Relaxed surfaces of Al2GeS4 (P-3m1)

Miller indices refer to the conventional cell with roughly a = 3.7 Å, c = 12.2 Å. A slab's termination, or an adsorbate's site, needn't be the most stable one. Unless it was free, the lattice is the bulk crystal's, which may come from another functional.

A (0001) slab (2 Al, 1 Ge and 4 S atoms), relaxed in r2SCAN+rVV10:
7
Lattice="3.7053 0 0 -1.8526 3.2088 0 0 0 23.1733" pbc="T T F"
S 1.853 1.07 6.956
Al 0 2.139 7.893
S 0 2.139 10.056
Ge 0 0 11.587
S 1.853 1.07 13.117
Al 1.853 1.07 15.28
S 0 2.139 16.217

A (0001) slab (4 Al, 2 Ge and 8 S atoms), relaxed in r2SCAN+rVV10 with the first 8 atoms held:
14
Lattice="3.7053 0 0 -1.8526 3.2088 0 0 0 35.6576" pbc="T T F"
Ge 0 0 11.587
S 1.853 1.07 13.115
Al 1.853 1.07 15.279
S 0 2.139 16.213
S 1.853 1.07 19.444
Al 0 2.139 20.378
S 0 2.139 22.543
Ge 0 0 24.071
S 1.853 1.07 6.956
Al 0 2.139 7.893
S 0 2.139 10.056
S 1.853 1.07 25.601
Al 1.853 1.07 27.765
S 0 2.139 28.702
